Relaxed point defects in NaHo9Si6O26 (P3)

Each is one defect in a periodic cell, named by the atoms that it adds and removes. Nearby atoms may have rearranged, and its site needn't be the most stable one. Unless it was free, the lattice is the bulk crystal's, which may come from another functional.

O in place of one Na atom (Ho27Na2O79Si18, charge -2, atomic moments summing to 0.9 μB), loosely relaxed in r2SCAN:
126
Lattice="9.2856 0 -6.7298 -4.6428 8.0415 -6.7298 4.6428 8.0415 6.7298" pbc="T T T"
Ho 4.469 8.118 -10.382
O 2.009 8.728 -9.774
O 6.646 10.144 -9.68
O 5.553 4.84 -9.521
O 6.172 7.469 -8.859
O 3.3 6.834 -8.557
O 4.262 9.731 -8.591
O 7.806 5.458 -8.458
Si 6.24 5.903 -8.489
O 0.61 6.764 -8.526
Si 1.947 7.706 -8.495
Si 5.67 10.497 -8.423
O 5.44 12.109 -8.359
O 1.798 8.751 -7.259
O 6.585 10.023 -7.161
O 5.44 5.549 -7.126
Ho 9.215 5.483 -6.77
Na 4.661 7.955 -6.805
O 7.408 3.628 -6.43
O -0.758 7.866 -6.396
O 8.526 7.926 -6.401
O 2.699 11.498 -6.435
O 7.322 12.748 -6.281
O 2.96 4.568 -6.221
O 7.746 15.338 -5.431
O 1.297 6.419 -5.193
Si 3.522 10.892 -5.163
O 4.954 11.669 -5.167
O 4.788 2.654 -5.082
Si 8.205 3.084 -5.111
O 9.646 3.868 -5.145
Ho 5.658 4.648 -5.113
Ho 1.137 8.812 -5.127
O 3.585 9.302 -5.134
Ho -2.22 10.701 -5.075
O -0.008 10.673 -5.072
Ho 7.099 10.74 -5.065
O 9.313 10.667 -5.054
O 8.303 1.535 -5.02
Ho 2.589 2.567 -5.033
Si 2.724 5.629 -5.015
O -1.618 5.907 -5.006
O 7.664 5.95 -5.028
Si -1.619 7.551 -5.033
Si 7.678 7.579 -5.037
O 6.274 8.33 -4.961
O -2.977 8.366 -4.952
Si 7.321 13.795 -4.995
O 5.672 14.344 -4.989
O 4.004 6.574 -4.892
O 8.984 14.045 -4.479
O 7.453 3.662 -3.779
O -0.604 7.942 -3.801
O 8.658 7.974 -3.789
O 2.756 11.462 -3.837
O 2.512 4.697 -3.685
O 7.034 12.722 -3.712
Ho 0.067 5.335 -3.377
Ho 9.311 5.387 -3.358
Ho 4.59 8.145 -3.415
Ho 4.691 13.185 -3.373
O 11.324 8.737 -3.058
O 1.861 1.995 -2.977
O 5.373 5.278 -2.957
O 2.058 8.726 -3.041
O 6.607 10.1 -2.944
O 0.728 13.159 -2.937
O 1.714 15.455 -1.992
O 6.241 7.551 -1.91
O -0.414 1.784 -1.792
O 4.632 2.688 -1.773
Ho 6.803 2.695 -1.801
O 3.418 6.919 -1.769
O 4.285 9.815 -1.797
Ho 11.401 10.798 -1.76
Ho 3.531 0.795 -1.725
Si 1.023 2.483 -1.651
O 7.742 5.391 -1.709
Si 6.218 5.944 -1.737
O 0.763 6.773 -1.728
O 10.044 6.752 -1.713
Si 2.044 7.762 -1.72
Si 11.338 7.756 -1.734
Ho -1.147 8.822 -1.746
Ho 8.235 8.784 -1.682
O -0.034 10.659 -1.692
O 9.22 10.667 -1.662
Ho 2.132 10.785 -1.74
Ho 8.193 12.569 -1.688
O 3.072 13.2 -1.729
Si 1.573 13.873 -1.738
O 0.869 4.111 -1.612
Ho 3.56 4.57 -1.647
Si 5.739 10.497 -1.619
Ho -1.117 12.599 -1.644
O 5.591 12.123 -1.516
O 11.055 8.847 -0.568
O 2.045 2.066 -0.464
O 1.906 8.802 -0.487
O 5.422 5.405 -0.428
O 6.659 9.988 -0.388
O 0.796 13.302 -0.43
Ho 9.23 5.416 -0.01
Na 4.695 7.987 0.03
Ho 4.512 13.465 -0.048
O 8.505 7.775 0.316
O 2.842 11.494 0.341
O 2.809 4.667 0.47
Ho 5.668 4.594 1.644
O 1.305 6.515 1.593
Ho 10.514 8.728 1.579
Ho 1.183 8.827 1.621
Si 3.694 10.928 1.62
O 5.094 11.769 1.561
Si 2.713 5.684 1.74
Si 7.667 7.525 1.71
O 6.248 8.25 1.733
O 3.706 9.342 1.666
Ho 1.164 12.529 1.66
O 7.635 5.889 1.827
O 4.052 6.544 1.855
O 8.589 8.223 2.855
O 2.942 11.534 2.939
O 2.477 4.716 3.033
Ho 4.645 8.154 3.384
O 3.394 6.876 4.862

O in place of one Ho atom (Ho26Na3O79Si18, charge +1), loosely relaxed in r2SCAN:
126
Lattice="9.2856 0 -6.7298 -4.6428 8.0415 -6.7298 4.6428 8.0415 6.7298" pbc="T T T"
Ho 4.575 8.27 -10.077
O 5.789 10.235 -9.926
O 2.077 8.835 -9.757
O 5.457 4.984 -9.577
O 6.106 7.473 -8.772
O 0.607 6.811 -8.58
O 3.297 6.834 -8.625
Si 1.964 7.723 -8.553
Si 6.216 5.92 -8.461
O 7.749 5.338 -8.413
Si 5.666 10.633 -8.349
O 5.529 12.282 -8.324
Ho 8.003 12.662 -8.279
O 4.277 9.903 -7.963
O 7.03 10.491 -7.474
O 1.869 8.673 -7.251
O 5.401 5.454 -7.116
Ho 9.207 5.653 -6.778
Na 4.694 7.9 -6.757
Ho 0.094 5.469 -6.74
Na 9.259 15.94 -6.698
O 8.669 7.8 -6.359
O -0.678 7.907 -6.378
O 7.181 3.432 -6.324
O 2.677 4.746 -6.273
O 7.174 13 -6.301
O 2.271 11.206 -6.104
O 4.901 11.782 -5.407
O 9.573 3.815 -5.343
O 8.304 1.339 -5.156
Si 8.194 2.93 -5.159
Ho 1.4 8.798 -5.177
Ho 7.094 10.682 -5.201
O 9.266 10.817 -5.244
Ho 5.789 0.908 -5.13
O 4.638 2.767 -5.05
Si -1.578 7.539 -5.083
Si 7.708 7.617 -5.066
O 6.298 8.379 -5.138
O 3.712 9.315 -5.068
Si 3.558 10.902 -5.133
Ho 2.469 2.607 -5.025
Ho 5.717 4.668 -5.034
O -1.508 5.928 -4.962
O 1.325 6.53 -4.997
Ho 10.382 12.663 -5.01
Si 2.724 5.655 -4.925
O 7.653 5.981 -4.873
O -2.944 8.303 -4.939
Si 7.324 13.791 -4.885
O 4.084 6.489 -4.774
O 5.908 14.633 -4.849
O 8.711 14.571 -4.763
O -0.077 10.581 -4.549
O 8.607 8.27 -3.875
O -0.507 8.01 -3.788
O 7.587 3.492 -3.741
O 2.504 4.62 -3.674
O 3.066 11.514 -3.687
O 7.119 12.63 -3.747
Ho 9.295 5.182 -3.374
Ho 4.706 8.189 -3.385
Ho 4.694 13.222 -3.357
Ho 0.073 5.191 -3.303
O 2.2 8.706 -3.077
O 11.34 8.787 -3.097
O -0.164 10.211 -3.121
O 1.752 1.934 -2.953
O -1.078 9.137 -3.021
O 6.415 10.019 -3.036
O 5.471 5.009 -2.778
O 0.791 12.713 -2.674
O 1.594 15.32 -2.088
O 6.379 7.412 -2.002
O 9.892 6.848 -1.898
O 0.926 6.593 -1.8
O 12.572 6.851 -1.831
Si 2.07 7.722 -1.769
Si 11.238 7.775 -1.829
Ho 3.492 0.768 -1.729
O -0.453 1.693 -1.655
Ho 6.788 2.73 -1.673
O 3.5 6.938 -1.737
Ho 8.241 8.795 -1.739
Ho 2.374 10.708 -1.705
O 9.246 10.681 -1.742
Ho 11.395 10.817 -1.742
Si 1.574 13.763 -1.652
Si 0.978 2.431 -1.59
O 4.573 2.623 -1.551
Ho 3.566 4.591 -1.587
Si 6.296 5.84 -1.637
O 4.317 9.77 -1.6
Si 5.753 10.512 -1.632
O 5.574 12.132 -1.589
Ho 8.207 12.581 -1.631
O 3.119 13.227 -1.571
O 0.876 4.042 -1.529
O 7.772 5.152 -1.508
O 1.84 8.82 -0.588
O 11.042 8.74 -0.54
O 6.767 10.071 -0.458
O 1.943 1.886 -0.406
O 5.458 5.502 -0.288
O 0.7 13.485 -0.314
Ho 9.437 5.621 -0.018
Na 4.688 7.928 0.03
O 8.544 7.808 0.332
O 2.648 11.455 0.396
O 3.004 4.524 0.605
Ho 1.101 8.87 1.523
O 5.013 11.759 1.519
O 1.411 6.458 1.619
O 3.682 9.34 1.616
Si 3.596 10.93 1.608
Ho 2.169 2.617 1.681
Si 7.67 7.589 1.707
O 6.232 8.277 1.686
Ho 5.758 4.74 1.763
Si 2.772 5.589 1.826
O 7.673 5.947 1.888
O 4.14 6.408 2.068
O 8.567 8.32 2.848
O 2.921 11.531 2.971
O 2.448 4.589 3.086
Ho 4.594 8.233 3.333

O in place of one Ho atom (Ho26Na3O79Si18, charge -1), loosely relaxed in r2SCAN:
126
Lattice="9.2856 0 -6.7298 -4.6428 8.0415 -6.7298 4.6428 8.0415 6.7298" pbc="T T T"
Ho 4.593 8.218 -10.123
O 5.981 10.135 -9.991
O 2.09 8.757 -9.769
O 5.415 5.085 -9.644
O 6.079 7.511 -8.71
O 0.602 6.783 -8.587
O 7.741 5.366 -8.478
Si 6.215 5.948 -8.495
O 3.273 6.848 -8.473
Si 1.932 7.733 -8.49
Si 5.637 10.524 -8.492
Ho 8.06 12.749 -8.352
O 5.51 12.133 -8.303
O 8.214 9.651 -8.147
O 4.285 9.76 -8.13
O 7.009 10.287 -7.473
O 1.699 8.78 -7.274
O 5.438 5.414 -7.159
Ho -0.099 5.46 -6.775
Ho 9.172 5.563 -6.787
Na 4.667 7.89 -6.741
O 7.266 3.477 -6.354
O -0.798 7.799 -6.447
O 8.649 7.744 -6.301
O 2.602 11.478 -6.346
O 7.306 12.772 -6.274
O 2.997 4.547 -6.192
O 9.621 3.786 -5.311
O 1.381 6.43 -5.274
O 4.986 11.698 -5.261
O 8.278 1.323 -5.169
Si 8.235 2.92 -5.162
Si 3.552 10.899 -5.16
Ho 5.815 0.809 -5.121
Ho 5.668 4.604 -5.099
O -1.64 5.821 -5.075
O 6.313 8.398 -5.087
Ho 1.112 8.775 -5.088
O 3.615 9.31 -5.114
Ho -2.223 10.634 -5.096
O 9.271 10.722 -5.125
Ho 1.008 12.591 -5.077
Ho 10.348 12.632 -5.068
Ho 2.485 2.602 -5.021
O 4.697 2.643 -5.017
Si 2.77 5.626 -5
Si -1.586 7.464 -5.034
Si 7.687 7.557 -5.018
O -2.973 8.236 -4.966
O -0.011 10.643 -5.008
Ho 7.127 10.671 -5.033
O 5.887 14.519 -4.996
O 7.594 5.924 -4.871
Si 7.317 13.715 -4.948
O 3.049 13.932 -4.897
O 4.093 6.516 -4.819
O 8.652 14.575 -4.832
O -0.5 7.739 -3.874
O 8.602 8.109 -3.779
O 2.905 11.483 -3.772
O 7.619 3.454 -3.735
O 2.484 4.687 -3.688
O 7.132 12.651 -3.716
Ho 9.303 5.21 -3.398
Ho 0.041 5.419 -3.377
Ho 4.627 8.21 -3.417
Ho 4.667 13.217 -3.374
O 11.315 8.738 -3.09
O 1.764 1.951 -2.989
O 2.073 8.733 -3.038
O 6.481 10.048 -2.975
O 5.439 5.052 -2.879
O 0.741 12.961 -2.847
O 6.292 7.466 -2.011
O 10.035 6.707 -1.796
O 12.676 6.943 -1.79
O 3.497 6.975 -1.804
Si 11.276 7.764 -1.787
Ho 11.408 10.809 -1.764
Ho 3.514 0.774 -1.726
O -0.447 1.709 -1.7
O 4.541 2.678 -1.702
Ho 6.733 2.72 -1.727
O 7.765 5.282 -1.666
Si 6.247 5.876 -1.73
O 0.948 6.577 -1.716
Si 2.053 7.737 -1.737
Ho 8.209 8.801 -1.699
O 4.26 9.832 -1.705
O -0.207 10.727 -1.747
Ho 2.171 10.711 -1.744
O 9.239 10.686 -1.747
O 3.08 13.217 -1.705
Si 1.569 13.835 -1.743
Si 0.979 2.465 -1.641
O 0.829 4.067 -1.605
Ho 3.52 4.622 -1.645
Si 5.714 10.522 -1.611
O 5.594 12.148 -1.551
Ho 8.219 12.6 -1.636
O 11.027 8.781 -0.551
O 1.9 8.784 -0.511
O 1.956 1.943 -0.45
O 5.436 5.454 -0.387
O 6.684 10.017 -0.421
O 0.737 13.47 -0.395
Ho 9.257 5.47 -0.023
Na 4.673 7.937 0.017
Na 0.079 15.992 0.017
O 8.523 7.765 0.306
O 2.679 11.463 0.337
O 2.892 4.616 0.517
O 4.999 11.794 1.525
Ho 1.097 8.809 1.554
O 3.71 9.364 1.624
Si 3.588 10.952 1.596
O 1.32 6.448 1.656
Si 7.672 7.528 1.697
O 6.25 8.242 1.692
Si 2.72 5.626 1.781
O 4.063 6.48 1.962
O 8.593 8.198 2.856
O 2.818 11.504 2.926
O 2.458 4.628 3.058
Ho 4.615 8.219 3.303
O 6.276 7.376 4.681

O in place of one Ho atom (Ho26Na3O79Si18, charge -3), loosely relaxed in r2SCAN:
126
Lattice="9.2856 0 -6.7298 -4.6428 8.0415 -6.7298 4.6428 8.0415 6.7298" pbc="T T T"
Ho 4.736 8.164 -10.091
O 2.02 8.672 -9.725
O 6.495 9.956 -9.745
O 5.488 5.173 -9.621
O 6.385 7.429 -8.561
O 3.523 6.898 -8.534
Si 2.104 7.672 -8.456
Si 6.314 5.824 -8.365
O 0.875 6.625 -8.449
O 4.346 9.826 -8.365
Si 5.789 10.563 -8.386
O 7.813 5.175 -8.309
O 5.781 12.168 -8.321
O 1.983 8.658 -7.18
O 6.844 10.09 -7.23
O 5.436 5.271 -7.114
Ho 0.041 5.429 -6.76
Na 4.62 8.054 -6.694
Na 9.223 16.042 -6.708
O 2.643 4.73 -6.356
O 8.544 7.78 -6.409
O -0.687 7.865 -6.432
O 7.039 3.046 -6.266
O 7.451 12.753 -6.251
O 2.442 11.221 -6.16
O 9.558 3.525 -5.427
O 4.952 11.774 -5.279
Ho 5.873 0.896 -5.128
Si 8.152 2.803 -5.085
O 7.961 5.298 -5.097
Si -1.555 7.54 -5.079
Si 7.618 7.809 -5.08
O 6.241 8.619 -5.116
Ho 1.183 8.921 -5.138
Ho -2.258 10.718 -5.07
O -0.063 10.686 -5.092
Ho 7.126 10.773 -5.064
O 9.341 10.802 -5.129
Ho 10.36 12.693 -5.065
O 5.964 14.575 -5.12
O 8.367 1.203 -4.984
O 4.512 2.604 -4.988
Ho 5.718 4.453 -5.005
Si 2.701 5.676 -5.018
O -1.557 5.901 -5.021
O 1.282 6.499 -5.034
O -2.982 8.241 -5.049
Si 3.566 10.938 -5.028
Ho 0.99 12.62 -5.048
Si 7.362 13.749 -4.975
O 4.028 6.555 -4.923
O 3.687 9.351 -4.898
O 6.955 6.345 -4.79
O 8.734 14.557 -4.813
O 8.566 8.389 -3.921
O 7.226 3.176 -3.792
O 2.562 4.64 -3.763
O -0.64 8.024 -3.828
O 2.951 11.619 -3.664
O 7.114 12.748 -3.686
Ho 4.732 8.072 -3.413
Ho 4.637 13.409 -3.419
Ho 0.026 5.321 -3.334
O 1.887 1.961 -3.004
O 1.923 8.816 -3.016
O 11.341 8.794 -3.039
O 6.502 10.034 -2.973
O 5.36 5.134 -2.88
O 0.821 13.308 -2.928
O 12.556 6.819 -1.904
O 3.367 6.909 -1.879
O 6.375 7.364 -1.872
O 0.714 6.79 -1.774
O 9.803 6.984 -1.753
Si 11.224 7.734 -1.791
Si 2.013 7.775 -1.77
O 0.035 10.722 -1.787
Ho 3.552 0.76 -1.727
O -0.359 1.748 -1.733
Si 1.078 2.468 -1.674
O 4.642 2.605 -1.695
Ho 6.839 2.669 -1.685
O 0.957 4.088 -1.69
Ho 3.536 4.506 -1.67
Si 6.232 5.756 -1.651
Ho -1.008 8.813 -1.734
Ho 8.193 8.79 -1.714
O 4.254 9.63 -1.75
Si 5.636 10.465 -1.668
O 9.251 10.683 -1.714
Ho 11.439 10.731 -1.693
Ho 2.183 10.76 -1.714
Ho -1.108 12.585 -1.687
Ho 8.249 12.608 -1.661
O 3.138 13.512 -1.653
Si 1.593 14 -1.684
O 5.356 12.055 -1.648
O 7.622 4.964 -1.457
O 2.088 2.04 -0.483
O 11.259 8.705 -0.494
O 1.856 8.774 -0.494
O 5.278 5.373 -0.377
O 6.591 10.027 -0.436
O 0.773 13.44 -0.406
Ho 9.343 5.469 -0.261
Na 4.685 7.931 0.012
Ho 0.244 5.473 0.087
O 2.755 11.513 0.348
O 2.582 4.78 0.379
O 8.582 8.037 0.421
O 7.685 5.865 1.558
O 1.424 6.644 1.644
Ho 1.173 8.875 1.639
Ho 7.044 10.642 1.645
Si 3.591 10.972 1.637
O 5.002 11.801 1.616
Si 2.729 5.701 1.749
Si 7.713 7.499 1.686
O 3.714 9.384 1.667
O 4.098 6.543 1.813
O 6.297 8.24 1.775
O 2.802 4.553 2.892
O 8.617 7.772 3.027
O 2.822 11.543 2.952
Ho 4.609 8.118 3.328
O 6.183 7.566 4.908

O in place of one Ho atom (Ho26Na3O79Si18, charge -5), loosely relaxed in r2SCAN:
126
Lattice="9.2856 0 -6.7298 -4.6428 8.0415 -6.7298 4.6428 8.0415 6.7298" pbc="T T T"
Ho 4.825 8.103 -10.102
O 6.539 9.929 -9.764
O 5.461 5.386 -9.673
O 1.814 8.72 -9.632
O 3.511 6.951 -8.611
O 4.322 9.828 -8.474
Si 5.77 10.564 -8.458
O 0.897 6.574 -8.443
O 6.41 7.453 -8.435
Si 2.08 7.675 -8.432
O 5.791 12.167 -8.364
Ho 6.907 2.739 -8.301
O 7.71 5.101 -8.266
Si 6.257 5.852 -8.314
O 6.69 10.046 -7.218
O 5.325 5.25 -7.138
O 2.015 8.611 -7.111
Na 9.124 0.26 -6.692
Ho 0.086 5.389 -6.745
Na 4.622 8.142 -6.68
O 2.474 4.871 -6.483
Ho 9.348 5.114 -6.53
O -0.605 7.917 -6.428
O 8.534 8.299 -6.305
O 7.382 12.715 -6.278
O 7.202 3.361 -6.129
O 2.364 11.141 -6.045
O 7.549 6.004 -5.349
O 4.554 2.573 -5.151
O -1.632 5.928 -5.172
Si -1.578 7.569 -5.164
O -2.986 8.324 -5.167
O 4.899 11.705 -5.199
Ho 5.849 0.879 -5.051
Si 2.724 5.673 -5.07
O 4.014 6.608 -5.051
Si 7.672 7.589 -5.105
Ho 1.131 8.926 -5.079
O -0.165 10.641 -5.068
Ho 7.144 10.598 -5.11
Ho 10.341 12.689 -5.066
O 5.929 14.526 -5.092
Ho 5.629 4.547 -4.96
O 6.222 8.307 -5.013
Ho 10.38 8.843 -5.018
O 9.311 10.818 -5.008
Si 7.34 13.707 -4.993
Si 3.501 10.897 -4.908
O 8.676 14.591 -4.898
O 8.325 1.334 -4.758
Si 8.152 2.951 -4.831
O 1.294 6.442 -4.848
O 3.629 9.311 -4.723
O 9.477 3.843 -4.571
O 3 4.502 -3.978
O -0.741 7.873 -3.801
O 8.512 8.151 -3.817
O 7.032 3.328 -3.69
O 7.144 12.705 -3.708
O 2.865 11.62 -3.577
Ho 4.779 7.901 -3.355
Ho 4.59 13.387 -3.398
Ho -0.174 5.457 -3.292
O 1.883 1.901 -3.006
O 5.417 5.553 -2.95
O 6.542 10 -2.985
O 0.833 13.605 -2.981
O 1.63 8.839 -2.869
O 11.13 8.888 -2.915
O 1.067 4.202 -2.023
O 3.178 6.842 -1.962
O 4.766 2.714 -1.91
O 12.595 6.925 -1.891
Ho 3.643 0.853 -1.79
O 4.277 9.562 -1.76
Ho 3.458 4.445 -1.704
Si 1.866 7.735 -1.677
Si 11.26 7.816 -1.703
Ho 8.266 8.816 -1.714
Ho -1.01 8.881 -1.724
Si 5.644 10.428 -1.698
O 9.311 10.747 -1.693
O 0.019 10.836 -1.713
O 5.282 12.004 -1.7
Ho 8.219 12.601 -1.694
Ho -1.124 12.683 -1.723
Si 1.04 2.574 -1.578
Ho 6.859 2.683 -1.605
Si 6.232 5.822 -1.558
O 0.514 6.825 -1.575
O 9.898 6.975 -1.593
O 6.398 7.439 -1.585
Ho 2.184 10.705 -1.611
O 3.136 13.503 -1.619
Si 1.617 14.063 -1.626
O 1.619 15.676 -1.612
O 7.598 4.973 -1.388
O 2.498 2.313 -0.719
O 6.625 10.104 -0.451
O 5.219 5.258 -0.401
O 1.953 8.736 -0.39
O 11.386 8.774 -0.377
O 0.759 13.37 -0.441
Ho 9.378 5.419 -0.222
O 0.362 2.911 -0.04
Na 4.577 8.045 0.043
O 2.463 4.81 0.36
O 8.628 8.025 0.425
O 2.76 11.47 0.416
Ho 2.15 2.759 1.512
O 7.67 5.829 1.525
Si 7.716 7.461 1.637
Ho 5.478 4.552 1.726
Si 2.657 5.757 1.707
O 1.292 6.608 1.666
O 4.01 6.625 1.719
O 6.314 8.222 1.697
Ho 7.054 10.61 1.686
Si 3.592 10.988 1.741
O 5.002 11.827 1.69
O 3.714 9.404 1.797
O 2.93 4.595 2.828
O 8.583 7.735 3.003
O 2.778 11.644 2.994
Ho 4.783 8.113 3.344
O 4.286 9.792 4.699

O in place of one Ho atom (Ho26Na3O79Si18, charge -4, atomic moments summing to 0.9 μB), loosely relaxed in r2SCAN:
126
Lattice="9.2856 0 -6.7298 -4.6428 8.0415 -6.7298 4.6428 8.0415 6.7298" pbc="T T T"
Ho 4.852 8.05 -10.112
O 5.457 5.448 -9.697
O 6.572 9.91 -9.737
O 1.671 8.756 -9.577
O 3.472 6.972 -8.662
O 4.309 9.831 -8.514
Si 5.764 10.55 -8.458
Ho 6.86 2.759 -8.361
O 0.873 6.581 -8.407
O 6.401 7.471 -8.403
Si 2.05 7.69 -8.417
O 5.788 12.153 -8.396
O 7.714 5.115 -8.303
Si 6.269 5.868 -8.332
O 5.344 5.227 -7.168
O 6.659 10.038 -7.199
O 2.052 8.611 -7.086
Na 9.137 0.227 -6.668
Ho 0.064 5.336 -6.742
Na 4.612 8.159 -6.674
O 2.485 4.834 -6.472
Ho 9.336 5.063 -6.517
O -0.605 7.958 -6.407
O 8.527 8.321 -6.285
O 7.334 12.72 -6.296
O 7.476 3.411 -6.207
O 2.4 11.168 -6.073
O 7.585 6 -5.35
O 4.634 2.657 -5.181
O -1.608 5.92 -5.173
O 4.902 11.708 -5.181
Si 2.718 5.658 -5.066
O 4.022 6.578 -5.051
Si -1.562 7.557 -5.149
Si 7.677 7.588 -5.094
O -2.974 8.3 -5.139
Ho 1.151 8.897 -5.059
Ho 7.143 10.603 -5.108
Ho 10.343 12.705 -5.083
O 5.915 14.539 -5.09
Ho 5.817 0.859 -5.036
Ho 5.694 4.615 -4.99
O 6.218 8.278 -5.007
Ho 10.384 8.833 -5.008
O -0.102 10.662 -5.022
O 9.319 10.823 -5.031
Si 7.323 13.71 -5.005
O 1.293 6.442 -4.868
Si 3.501 10.907 -4.908
O 8.672 14.574 -4.93
Si 8.182 2.912 -4.79
O 8.272 1.292 -4.726
O 3.614 9.32 -4.712
O 9.544 3.745 -4.618
O 2.931 4.505 -3.943
O -0.73 7.861 -3.783
O 8.512 8.141 -3.804
O 7.033 3.338 -3.724
O 7.145 12.705 -3.721
O 2.836 11.642 -3.593
Ho 4.771 7.915 -3.355
Ho 4.579 13.404 -3.408
Ho -0.151 5.455 -3.3
O 1.948 1.9 -3.019
O 5.411 5.54 -2.951
O 6.514 9.981 -3
O 0.826 13.676 -3.001
O 1.63 8.828 -2.853
O 11.108 8.876 -2.893
O 1.016 4.18 -1.947
O 3.189 6.849 -1.939
O 12.571 6.938 -1.856
Ho 3.681 0.789 -1.792
O 4.72 2.715 -1.838
O 4.262 9.566 -1.76
Si 1.07 2.533 -1.701
Ho 3.451 4.493 -1.694
Si 1.863 7.727 -1.659
Si 11.237 7.83 -1.657
Ho 8.242 8.824 -1.709
Ho -1.003 8.875 -1.701
Si 5.628 10.433 -1.714
O 0.006 10.84 -1.702
O 9.283 10.767 -1.737
O 5.271 12.01 -1.728
Ho 8.198 12.621 -1.709
Ho -1.125 12.693 -1.711
Ho 6.843 2.688 -1.598
Si 6.24 5.821 -1.565
O 0.523 6.802 -1.552
O 6.397 7.436 -1.591
Ho 2.176 10.71 -1.615
O 3.131 13.551 -1.634
Si 1.61 14.104 -1.633
O 1.599 15.722 -1.599
O 9.873 6.996 -1.506
O 7.601 4.963 -1.421
O 2.546 2.387 -0.717
O 6.614 10.121 -0.469
O 0.759 13.385 -0.459
O 5.225 5.268 -0.401
O 1.939 8.739 -0.384
O 11.376 8.834 -0.367
Ho 9.384 5.355 -0.223
O 0.628 2.553 -0.034
Na 4.551 8.038 0.037
O 2.44 4.78 0.384
O 2.819 11.507 0.377
O 8.577 8.179 0.481
O 7.67 5.855 1.464
Ho 2.288 2.724 1.62
Si 7.679 7.48 1.631
Ho 7.108 10.622 1.641
Ho 5.532 4.587 1.727
Si 2.626 5.743 1.718
O 1.245 6.57 1.674
O 3.963 6.63 1.711
O 6.262 8.213 1.71
Si 3.582 10.978 1.732
O 5.011 11.784 1.724
O 3.64 9.389 1.787
O 2.924 4.596 2.848
O 8.542 7.713 3.011
O 2.732 11.642 2.959
Ho 4.716 8.085 3.321
O 4.266 9.866 4.611

O in place of one Si atom (Ho27Na3O79Si17, charge +2), loosely relaxed in r2SCAN:
126
Lattice="9.2856 0 -6.7298 -4.6428 8.0415 -6.7298 4.6428 8.0415 6.7298" pbc="T T T"
Ho 4.609 8.001 -10.137
O 5.387 5.416 -9.74
O 1.953 8.712 -9.708
O 6.592 10.143 -9.682
O 6.281 7.561 -8.56
O 4.255 9.644 -8.556
Si 6.252 5.955 -8.469
O 3.337 6.868 -8.469
O 7.747 5.327 -8.436
O 0.676 6.727 -8.414
Si 1.969 7.721 -8.413
Si 5.61 10.513 -8.437
O 5.164 12.089 -8.421
O 5.414 5.369 -7.209
O 1.805 8.789 -7.197
O 6.557 10.127 -7.173
Na 4.714 8.102 -6.756
O 7.433 3.405 -6.396
O 2.719 11.48 -6.357
O 7.176 12.76 -6.405
O -0.732 7.977 -6.34
O 8.526 7.999 -6.35
O 2.901 4.589 -6.236
Ho 5.734 4.445 -5.286
O 1.312 6.461 -5.179
Ho 5.816 0.742 -5.064
O 4.66 2.578 -5.103
O 9.629 3.733 -5.078
O -1.591 5.907 -5.056
O 7.678 5.876 -5.123
Si 7.652 7.513 -5.053
Ho 10.399 8.846 -5.101
Ho 1.126 8.861 -5.066
Ho 7.071 10.645 -5.076
Ho -2.194 10.69 -5.058
O 9.268 10.727 -5.064
Si 3.555 10.919 -5.072
O 4.974 11.739 -5.058
Ho 10.358 12.639 -5.077
Si 7.313 13.667 -5.052
O 8.298 1.303 -4.975
Si 8.223 2.892 -5.049
Si 2.626 5.551 -4.991
Si -1.593 7.55 -5.02
O 6.241 8.252 -4.987
O 3.657 9.324 -5.031
O 0.007 10.746 -5.047
Ho 1.1 12.64 -5.03
O 5.892 14.486 -5
O 8.637 14.547 -5.003
O -3.01 8.274 -4.933
O 3.99 6.511 -4.773
O 7.353 3.523 -3.801
O 8.593 7.866 -3.753
O 2.738 11.484 -3.771
O 7.221 12.632 -3.785
O 2.432 4.652 -3.676
O 4.885 5.874 -3.743
O -0.634 7.937 -3.747
Ho -0.008 5.334 -3.365
Ho 9.29 5.418 -3.423
Ho 4.664 8.206 -3.328
Ho 4.679 13.341 -3.339
O 1.917 1.949 -2.978
O 2.039 8.719 -2.997
O 11.182 8.741 -2.993
O 6.53 9.896 -2.952
O 0.761 13.388 -2.977
O -0.351 1.629 -1.765
O 4.663 2.845 -1.823
O 1.726 15.536 -1.813
Ho 3.611 0.849 -1.695
Si 1.054 2.418 -1.674
Ho 6.845 2.688 -1.715
Ho 3.466 4.636 -1.682
O 6.263 5.93 -1.71
O 0.772 6.694 -1.703
O 10.018 6.703 -1.708
O 3.422 6.924 -1.737
O 6.352 7.36 -1.709
Si 2.023 7.731 -1.696
Si 11.303 7.715 -1.727
Ho 8.365 8.839 -1.676
Ho -1.116 8.887 -1.691
O 4.311 9.758 -1.668
O 0.003 10.739 -1.737
Ho 2.165 10.732 -1.677
Ho 11.517 10.7 -1.739
O 9.329 10.752 -1.747
Ho -1.074 12.616 -1.701
Ho 8.21 12.617 -1.704
O 3.097 13.238 -1.701
Si 1.62 13.934 -1.702
O 0.818 4.029 -1.65
O 7.587 5.314 -1.646
Si 5.757 10.476 -1.624
O 5.615 12.1 -1.614
O 5.469 5.496 -0.572
O 11.151 8.731 -0.469
O 1.855 8.772 -0.463
O 2.038 2.026 -0.445
O 6.749 9.993 -0.44
O 0.772 13.36 -0.441
Ho -0.018 5.379 -0.041
Ho 9.308 5.419 0.028
Na 4.653 8 0.048
Ho 4.552 13.425 -0.027
Na 0.027 16.05 0.02
O 2.716 4.668 0.409
O 8.599 7.836 0.357
O 2.735 11.474 0.403
O 1.28 6.491 1.602
O 5.026 11.756 1.575
Si 2.701 5.674 1.699
O 7.715 5.863 1.74
Si 7.716 7.502 1.696
O 6.301 8.234 1.719
Ho 7.12 10.585 1.675
Si 3.605 10.931 1.673
O 4.066 6.499 1.752
O 3.683 9.343 1.765
O 2.493 4.719 3.012
O 8.628 7.993 2.955
O 2.852 11.571 2.984
Ho 4.714 8.045 3.329
O 3.402 6.903 4.893
